Relaxed surfaces of TiSb (P63/mmc)

Miller indices refer to the conventional cell with roughly a = 4.0 Å, c = 6.2 Å. A slab's termination, or an adsorbate's site, needn't be the most stable one. Unless it was free, the lattice is the bulk crystal's, which may come from another functional.

A (10-10) slab (8 Sb and 8 Ti atoms), relaxed in r2SCAN with the first 6 atoms held:
16
Lattice="4.0566 0 0 0 6.1816 0 0 0 27.5813" pbc="T T F"
Ti 0 0 12.034
Ti 0 3.091 12.034
Sb 2.028 1.545 13.205
Sb 0 4.636 14.376
Ti 2.028 0 15.547
Ti 2.028 3.091 15.547
Sb 0 4.636 7.301
Ti 2.028 3.215 8.58
Ti 2.028 6.057 8.58
Sb 0 1.545 9.652
Sb 2.028 4.636 10.917
Sb 0 1.545 16.664
Sb 2.028 4.636 17.93
Ti 0 0.125 19.002
Ti 0 2.966 19.002
Sb 2.028 1.545 20.28

A (20-23) slab (32 Sb and 32 Ti atoms), relaxed in r2SCAN with the first 22 atoms held:
64
Lattice="8.1131 0 0 2.0283 16.2458 0 0 0 25.394" pbc="T T F"
Sb 4.057 11.271 10.803
Sb 8.113 11.271 10.803
Ti 4.057 4.704 11.36
Ti 8.113 4.704 11.36
Sb 2.028 14.383 11.917
Sb 6.085 14.383 11.917
Ti 2.028 0.073 12.029
Ti 6.085 0.073 12.029
Sb 4.057 2.009 12.14
Sb 8.113 2.009 12.14
Ti 2.028 11.688 12.697
Ti 6.085 11.688 12.697
Sb 2.028 5.121 13.254
Sb 6.085 5.121 13.254
Ti 4.057 7.056 13.365
Ti 8.113 7.056 13.365
Sb 2.028 8.992 13.477
Sb 6.085 8.992 13.477
Ti 2.028 2.425 14.034
Ti 6.085 2.425 14.034
Sb 4.057 12.104 14.591
Sb 8.113 12.104 14.591
Sb 2.024 9.518 7.738
Sb 6.081 9.485 7.784
Sb 2.022 13.358 8.032
Sb 6.079 13.371 7.957
Ti 4.084 11.424 8.135
Ti 8.078 11.421 8.135
Ti 2.026 7.101 8.893
Ti 6.089 7.053 8.936
Sb 2.247 0.496 9.098
Sb 5.862 0.554 9.089
Sb 2.003 4.369 9.333
Sb 6.112 4.315 9.362
Ti 8.172 2.356 9.491
Ti 4.012 2.47 9.489
Ti 2.003 15.575 9.466
Ti 4.171 13.916 9.911
Ti 7.984 13.911 9.906
Sb 4.044 7.427 10.636
Sb 8.127 7.43 10.64
Ti 2.028 9.364 10.621
Ti 6.086 9.333 10.655
Ti 2.028 14.042 14.739
Ti 6.085 14.011 14.773
Sb 4.069 15.949 14.758
Sb 8.099 15.945 14.754
Ti 3.942 9.46 15.483
Ti 8.242 9.464 15.488
Ti 2.073 4.659 15.905
Ti 6.026 4.774 15.903
Ti 6.11 7.8 15.928
Sb 8.086 2.815 16.032
Sb 4.082 2.761 16.061
Sb 3.838 6.634 16.296
Sb 8.336 6.575 16.305
Ti 4.059 0.029 16.501
Ti 8.109 0.076 16.458
Ti 4.029 11.951 17.259
Ti 8.149 11.954 17.259
Sb 2.034 10.004 17.437
Sb 6.091 10.017 17.362
Sb 2.032 13.89 17.61
Sb 6.09 13.857 17.656

A (10-12) slab (14 Sb and 14 Ti atoms), relaxed in r2SCAN with the first 12 atoms held:
28
Lattice="4.0566 0 0 0 9.3584 0 0 0 29.3968" pbc="T T F"
Sb 2.028 4.225 11.991
Ti 2.028 1.446 12.378
Ti 0 6.125 12.378
Sb 2.028 8.025 12.765
Sb 0 1.587 14.312
Ti 2.028 3.487 14.698
Ti 0 8.166 14.698
Sb 0 5.387 15.085
Sb 2.028 8.308 16.632
Ti 0 0.85 17.019
Ti 2.028 5.529 17.019
Sb 2.028 2.75 17.406
Sb 2.028 9.347 7.207
Ti 0 1.87 7.867
Sb 2.028 3.906 7.901
Ti 2.028 6.714 7.971
Sb 0 6.884 9.72
Ti 0 4.079 9.931
Ti 2.028 8.796 9.98
Sb 0 1.316 10.484
Sb 0 5.659 18.912
Ti 2.028 7.537 19.417
Ti 0 2.895 19.465
Sb 0 0.09 19.676
Ti 2.028 0.26 21.425
Sb 2.028 3.068 21.496
Ti 0 5.104 21.53
Sb 2.028 6.985 22.19

A (11-24) slab (18 Sb and 18 Ti atoms), relaxed in r2SCAN with the first 12 atoms held:
36
Lattice="7.0262 0 0 0 10.1998 0 0 0 24.534" pbc="T T F"
Sb 1.171 1.196 11.038
Ti 0 3.746 11.038
Sb 5.855 6.296 11.038
Ti 0 8.846 11.038
Ti 3.513 2.133 12.267
Sb 2.342 4.683 12.267
Ti 3.513 7.233 12.267
Sb 4.684 9.783 12.267
Ti 0 0.52 13.496
Sb 5.855 3.07 13.496
Ti 0 5.62 13.496
Sb 1.171 8.17 13.496
Sb 2.422 0.813 7.173
Sb 4.604 5.913 7.173
Ti 3.317 3.457 7.6
Ti 3.709 8.557 7.6
Sb 1.007 4.489 8.463
Sb 6.02 9.589 8.463
Ti 0.252 1.84 8.649
Ti 6.774 6.94 8.649
Ti 3.557 0.251 9.712
Ti 3.469 5.351 9.712
Sb 4.759 2.785 9.77
Sb 2.267 7.885 9.77
Sb 2.267 1.481 14.764
Ti 3.469 4.015 14.822
Sb 4.759 6.581 14.764
Ti 3.557 9.115 14.822
Ti 6.774 2.426 15.885
Ti 0.252 7.526 15.885
Sb 1.007 4.877 16.071
Sb 6.02 9.977 16.071
Ti 3.709 0.809 16.934
Ti 3.317 5.909 16.934
Sb 4.604 3.453 17.361
Sb 2.422 8.553 17.361

A (11-23) slab (16 Sb and 16 Ti atoms), relaxed in r2SCAN with the first 12 atoms held:
32
Lattice="7.0262 0 0 3.5131 8.674 0 0 0 25.9025" pbc="T T F"
Sb 2.342 2.661 10.964
Ti 3.513 0.137 11.325
Sb 8.197 6.287 11.686
Ti 7.026 3.762 12.048
Sb 5.855 1.238 12.409
Ti 3.513 7.388 12.771
Sb 4.684 4.864 13.132
Ti 3.513 2.34 13.493
Sb 5.855 8.489 13.855
Ti 7.026 5.965 14.216
Sb 8.197 3.441 14.577
Ti 7.026 0.917 14.939
Sb 1.356 1.463 7.379
Sb 2.312 5.427 7.889
Ti 3.326 8.016 7.977
Ti 3.379 2.982 8.522
Sb 4.517 0.462 8.695
Ti 7.193 6.539 9.246
Sb 5.876 4.083 9.403
Ti 6.946 1.536 9.784
Sb 4.74 7.695 10.25
Ti 3.497 5.208 10.482
Sb 9.26 7.144 15.311
Ti 3.59 4.636 15.689
Sb 4.749 1.975 15.986
Ti 6.734 8.296 16.337
Sb 5.958 5.721 16.832
Ti 2.382 2.493 16.927
Ti 6.944 3.183 17.018
Ti 3.622 6.74 17.578
Sb 0.901 0.57 17.828
Sb 2.067 4.718 18.298

A (10-11) slab (30 Sb and 30 Ti atoms), relaxed in r2SCAN with the first 33 atoms held:
60
Lattice="7.3938 0 0 -3.3384 11.7028 0 0 0 29.9715" pbc="T T F"
Sb 2.763 0.788 11.677
Sb 1.651 4.689 11.677
Sb 0.538 8.59 11.677
Ti 0.358 2.211 11.931
Ti -0.754 6.112 11.931
Ti -1.867 10.013 11.931
Sb 5.347 3.635 12.186
Sb 4.235 7.536 12.186
Sb 3.122 11.437 12.186
Ti 2.943 2.949 13.459
Ti 1.83 6.85 13.459
Ti 0.717 10.75 13.459
Sb 0.538 2.263 14.731
Sb -0.575 6.164 14.731
Sb -1.688 10.064 14.731
Ti 5.527 3.686 14.986
Ti 4.414 7.587 14.986
Ti 3.301 11.488 14.986
Sb 4.235 1.208 15.24
Sb 3.122 5.109 15.24
Sb 2.009 9.01 15.24
Ti 1.83 0.522 16.513
Ti 0.717 4.423 16.513
Ti -0.396 8.324 16.513
Sb 5.706 3.737 17.786
Sb 4.593 7.638 17.786
Sb 3.48 11.539 17.786
Ti 4.414 1.259 18.04
Ti 3.301 5.16 18.04
Ti 2.188 9.061 18.04
Sb 2.009 2.682 18.295
Sb 0.896 6.583 18.295
Sb -0.217 10.484 18.295
Ti -2.083 7.638 7.694
Sb 2.795 7.065 8.36
Sb 3.938 3.287 8.521
Sb 1.437 10.962 8.576
Ti 2.556 1.001 8.99
Sb 0.11 2.458 8.968
Ti 1.619 4.655 8.972
Ti 0.402 8.265 8.991
Sb -1.789 9.902 8.963
Sb -0.884 5.805 9.13
Ti 3.832 11.669 9.584
Ti 3.005 9.169 10.242
Ti 5.084 1.543 10.337
Ti 4.048 5.409 10.341
Ti -0.462 2.043 19.588
Ti -1.52 5.884 19.626
Ti -2.563 9.726 19.654
Ti 2.484 11.135 20.252
Sb 3.49 5.133 20.863
Sb 4.419 1.571 20.975
Ti 1.991 2.777 20.988
Ti 1.015 6.291 20.995
Ti -0.196 10.639 21.044
Sb 2.229 8.706 21.058
Sb 0.78 0.264 21.418
Sb -1.179 8.049 21.379
Sb -0.411 4.052 21.466
